Relaxed structures: MoTe2 on Mo0.5W0.5S2

In the stack, the two sheets are strained by up to about 3% to share a cell.

The stack (Mo21S32Te26W8), relaxed in r2SCAN+rVV10:
87
Lattice="12.7353 0 0 6.3677 11.0297 0 0 0 24.3558" pbc="T T F"
S 3.184 1.842 7.005
S 6.368 1.841 7.005
S 9.551 1.842 7.004
S 12.735 1.841 7.003
S 4.776 4.593 7.003
S 7.96 4.593 7.003
S 11.143 4.593 7.002
S 14.328 4.593 7.002
S 6.368 7.357 7.005
S 9.551 7.355 7.005
S 12.735 7.357 7.006
S 15.919 7.356 7.005
S 7.959 10.108 7.002
S 11.143 10.108 7.003
S 14.327 10.108 7.002
S 17.511 10.108 7.001
W 4.776 2.763 8.561
W 7.96 2.765 8.56
W 11.144 2.764 8.558
W 14.328 2.763 8.559
Mo 3.184 5.509 8.56
Mo 6.367 5.509 8.561
Mo 9.552 5.509 8.56
Mo 12.737 5.509 8.559
W 7.959 8.278 8.56
W 11.144 8.278 8.561
W 14.327 8.279 8.561
W 17.51 8.279 8.56
Mo 6.367 11.023 8.556
Mo 9.551 11.023 8.559
Mo 12.735 11.024 8.56
Mo 15.918 11.025 8.557
S 3.184 1.837 10.116
S 6.369 1.841 10.117
S 9.554 1.844 10.112
S 12.737 1.838 10.107
S 4.775 4.592 10.12
S 7.962 4.594 10.119
S 11.147 4.593 10.115
S 14.329 4.591 10.117
S 6.365 7.356 10.117
S 9.552 7.355 10.117
S 12.736 7.356 10.119
S 15.917 7.357 10.116
S 7.956 10.105 10.113
S 11.143 10.106 10.119
S 14.326 10.111 10.116
S 17.509 10.11 10.111
Te 5.699 0.453 13.759
Te 9.124 1.298 13.764
Te 12.554 2.152 13.766
Te 3.25 3.002 13.76
Te 6.676 3.846 13.759
Te 10.102 4.695 13.761
Te 13.534 5.545 13.76
Te 4.23 6.391 13.759
Te 7.659 7.24 13.76
Te 11.086 8.089 13.758
Te 14.515 8.934 13.76
Te 17.946 9.783 13.765
Te 8.641 10.636 13.763
Mo 0.311 0.17 15.561
Mo 3.739 1.019 15.561
Mo 7.167 1.867 15.561
Mo 10.595 2.715 15.561
Mo 14.025 3.565 15.561
Mo 4.718 4.412 15.561
Mo 8.147 5.26 15.561
Mo 11.575 6.109 15.56
Mo 15.005 6.957 15.56
Mo 5.699 7.805 15.561
Mo 9.127 8.654 15.56
Mo 12.555 9.503 15.56
Mo 15.984 10.35 15.561
Te 5.698 0.453 17.359
Te 9.127 1.301 17.359
Te 12.555 2.15 17.359
Te 3.249 2.998 17.359
Te 6.678 3.846 17.359
Te 10.106 4.695 17.359
Te 13.535 5.544 17.359
Te 4.229 6.392 17.359
Te 7.658 7.24 17.359
Te 11.086 8.089 17.359
Te 14.515 8.937 17.359
Te 17.944 9.786 17.359
Te 8.637 10.634 17.359
